Relaxed structures: P4/nmm PrOI(001) on P42/mnm MgF2(100)

5 cells of PrOI(001) on 6 of MgF2(100), with [2-10] along [001]; the film is strained by −0.1% and −1.1% in the plane and +1.6% along its normal. The learned potential PET-MAD placed the film on the substrate, for up to three pairs of terminations. DFT then relaxed up to 6 Å on each side of the interface, with the rest of the substrate held and the rest of the film rigid, and the same atoms of each slab alone.

The interface (96 F, 20 I, 48 Mg, 20 O and 20 Pr atoms), relaxed in r2SCAN+rVV10:
204
Lattice="9.08 0 0 0 9.1727 0 0 0 50.4" pbc="T T F"
F -0.001 1.638 6.77
F 3.026 1.638 6.77
F 6.052 1.638 6.77
F -0.001 6.224 6.77
F 3.026 6.224 6.77
F 6.052 6.224 6.77
Mg 1.513 2.237 7.752
Mg 4.539 2.237 7.752
Mg 7.566 2.237 7.752
Mg 1.513 6.823 7.752
Mg 4.539 6.823 7.752
Mg 7.566 6.823 7.752
F 0 3.308 8.599
F 3.026 3.308 8.599
F 6.053 3.308 8.599
F 0 7.894 8.599
F 3.026 7.894 8.599
F 6.053 7.894 8.599
F 1.513 0.953 9.212
F 4.539 0.953 9.212
F 7.566 0.953 9.212
F 1.513 5.539 9.212
F 4.539 5.539 9.212
F 7.566 5.539 9.212
Mg -0.001 0.003 10.09
Mg 3.026 0.003 10.09
Mg 6.053 0.003 10.09
Mg -0.001 4.589 10.09
Mg 3.026 4.589 10.09
Mg 6.053 4.589 10.09
F 1.513 3.659 10.978
F 4.54 3.659 10.978
F 7.566 3.659 10.978
F 1.513 8.246 10.978
F 4.54 8.246 10.978
F 7.566 8.246 10.978
F 0 1.375 11.499
F 3.027 1.375 11.499
F 6.053 1.375 11.499
F 0 5.961 11.499
F 3.027 5.961 11.499
F 6.053 5.961 11.499
Mg 1.513 2.293 12.4
Mg 4.54 2.293 12.4
Mg 7.567 2.293 12.4
Mg 1.513 6.88 12.4
Mg 4.54 6.88 12.4
Mg 7.567 6.88 12.4
F 0 3.198 13.305
F 3.027 3.198 13.305
F 6.053 3.198 13.305
F 0 7.784 13.305
F 3.027 7.784 13.305
F 6.053 7.784 13.305
F 1.513 0.905 13.788
F 4.54 0.905 13.788
F 7.567 0.905 13.788
F 1.513 5.491 13.788
F 4.54 5.491 13.788
F 7.567 5.491 13.788
Mg 0 0 14.693
Mg 3.027 0 14.693
Mg 6.053 0 14.693
Mg 0 4.586 14.693
Mg 3.027 4.586 14.693
Mg 6.053 4.586 14.693
F 1.513 3.682 15.598
F 4.54 3.682 15.598
F 7.567 3.682 15.598
F 1.513 8.268 15.598
F 4.54 8.268 15.598
F 7.567 8.268 15.598
F 0 1.388 16.081
F 3.027 1.388 16.081
F 6.053 1.388 16.081
F 0 5.975 16.081
F 3.027 5.975 16.081
F 6.053 5.975 16.081
Mg 1.513 2.293 16.986
Mg 4.54 2.293 16.986
Mg 7.567 2.293 16.986
Mg 1.513 6.88 16.986
Mg 4.54 6.88 16.986
Mg 7.567 6.88 16.986
F 0 3.198 17.891
F 3.027 3.198 17.891
F 6.053 3.198 17.891
F 0 7.784 17.891
F 3.027 7.784 17.891
F 6.053 7.784 17.891
F 1.513 0.905 18.374
F 4.54 0.905 18.374
F 7.567 0.905 18.374
F 1.513 5.491 18.374
F 4.54 5.491 18.374
F 7.567 5.491 18.374
Mg 0 0 19.279
Mg 3.027 0 19.279
Mg 6.053 0 19.279
Mg 0 4.586 19.279
Mg 3.027 4.586 19.279
Mg 6.053 4.586 19.279
F 1.514 3.662 20.173
F 4.54 3.664 20.173
F 7.566 3.663 20.177
F 1.514 8.249 20.175
F 4.537 8.248 20.172
F 7.569 8.247 20.173
F 3.026 1.365 20.709
F 6.058 1.361 20.717
F 9.076 1.362 20.714
F 0.002 5.947 20.716
F 3.024 5.948 20.714
F 6.054 5.945 20.712
Mg 1.512 2.299 21.596
Mg 4.54 2.304 21.592
Mg 7.569 2.304 21.606
Mg 1.514 6.888 21.599
Mg 4.537 6.886 21.596
Mg 7.569 6.885 21.6
F 6.048 7.85 22.432
F 0.005 3.265 22.452
F 3.026 3.259 22.458
F 6.05 3.26 22.46
F 0.008 7.846 22.461
F 3.023 7.846 22.468
F 1.503 1.019 23.088
F 4.536 1.037 23.086
F 7.572 1.037 23.12
F 1.518 5.62 23.105
F 4.543 5.611 23.092
F 7.568 5.614 23.101
Mg 0.008 4.533 23.925
Mg 3.029 4.532 23.924
Mg 6.058 4.531 23.93
Mg 3.016 9.139 23.926
Mg 6.053 9.116 23.894
Mg 9.077 9.107 23.942
F 7.547 8.382 24.806
F 4.541 8.495 24.846
F 1.519 3.875 24.868
F 4.538 3.915 24.894
F 7.579 3.861 24.852
F 1.516 8.532 24.931
I 8.101 0.368 27.895
I 2.671 2.151 27.858
I 6.277 4.01 27.931
I 0.826 5.845 27.852
I 4.476 7.641 27.932
Pr 5.377 1.252 29.792
Pr 9.009 3.086 29.785
Pr 3.564 4.921 29.79
Pr 7.192 6.753 29.792
Pr 1.748 8.591 29.782
O 3.56 0.334 30.987
O 0.84 1.252 30.975
O 7.196 2.169 30.989
O 4.468 3.084 30.982
O 1.745 4.003 30.978
O 8.105 4.922 30.979
O 5.378 5.837 30.997
O 2.65 6.754 30.978
O 9.012 7.673 30.98
O 6.288 8.591 30.982
Pr 8.102 0.335 32.173
Pr 2.654 2.169 32.173
Pr 6.286 4.004 32.173
Pr 0.838 5.838 32.173
Pr 4.47 7.673 32.173
I 5.377 1.249 34.057
I 9.009 3.084 34.057
I 3.561 4.918 34.057
I 7.193 6.753 34.057
I 1.745 8.588 34.057
I 8.1 0.333 37.303
I 2.652 2.168 37.303
I 6.284 4.002 37.303
I 0.836 5.837 37.303
I 4.468 7.671 37.303
Pr 5.376 1.251 39.189
Pr 9.008 3.086 39.189
Pr 3.56 4.92 39.189
Pr 7.192 6.755 39.189
Pr 1.744 8.589 39.189
O 3.564 0.334 40.418
O 0.84 1.25 40.415
O 7.196 2.169 40.418
O 4.472 3.084 40.415
O 1.748 4.003 40.418
O 8.104 4.918 40.415
O 5.38 5.838 40.418
O 2.656 6.753 40.415
O 9.012 7.672 40.418
O 6.288 8.588 40.415
Pr 8.106 0.334 41.634
Pr 2.658 2.169 41.634
Pr 6.29 4.003 41.634
Pr 0.842 5.838 41.634
Pr 4.474 7.673 41.634
I 5.379 1.25 43.576
I 9.011 3.085 43.576
I 3.563 4.919 43.576
I 7.195 6.754 43.576
I 1.747 8.588 43.576

The strained slab of P4/nmm PrOI(001) alone (20 I, 20 O and 20 Pr atoms), relaxed in r2SCAN+rVV10:
60
Lattice="9.08 0 0 0 9.1727 0 0 0 28.8" pbc="T T F"
I 8.101 0.339 6.607
I 2.653 2.174 6.607
I 6.285 4.008 6.607
I 0.837 5.843 6.607
I 4.469 7.677 6.607
Pr 5.377 1.257 8.508
Pr 9.009 3.091 8.508
Pr 3.561 4.926 8.508
Pr 7.193 6.76 8.508
Pr 1.745 8.595 8.508
O 3.561 0.34 9.703
O 0.837 1.257 9.696
O 7.193 2.174 9.703
O 4.469 3.091 9.696
O 1.745 4.009 9.703
O 8.101 4.926 9.696
O 5.377 5.843 9.703
O 2.653 6.76 9.696
O 9.009 7.678 9.703
O 6.285 8.595 9.696
Pr 8.101 0.34 10.892
Pr 2.653 2.174 10.892
Pr 6.285 4.009 10.892
Pr 0.837 5.843 10.892
Pr 4.469 7.678 10.892
I 5.376 1.255 12.777
I 9.008 3.089 12.777
I 3.56 4.924 12.777
I 7.192 6.758 12.777
I 1.744 8.593 12.777
I 8.099 0.338 16.022
I 2.651 2.173 16.022
I 6.283 4.008 16.022
I 0.835 5.842 16.022
I 4.467 7.677 16.022
Pr 5.375 1.256 17.908
Pr 9.008 3.091 17.908
Pr 3.559 4.925 17.908
Pr 7.191 6.76 17.908
Pr 1.743 8.594 17.908
O 3.563 0.339 19.137
O 0.84 1.255 19.134
O 7.195 2.174 19.137
O 4.471 3.089 19.134
O 1.747 4.008 19.137
O 8.104 4.924 19.134
O 5.379 5.843 19.137
O 2.655 6.758 19.134
O 9.011 7.677 19.137
O 6.287 8.593 19.134
Pr 8.105 0.34 20.353
Pr 2.657 2.174 20.353
Pr 6.289 4.009 20.353
Pr 0.841 5.843 20.353
Pr 4.473 7.678 20.353
I 5.378 1.256 22.295
I 9.01 3.09 22.295
I 3.562 4.924 22.295
I 7.194 6.759 22.295
I 1.746 8.594 22.295
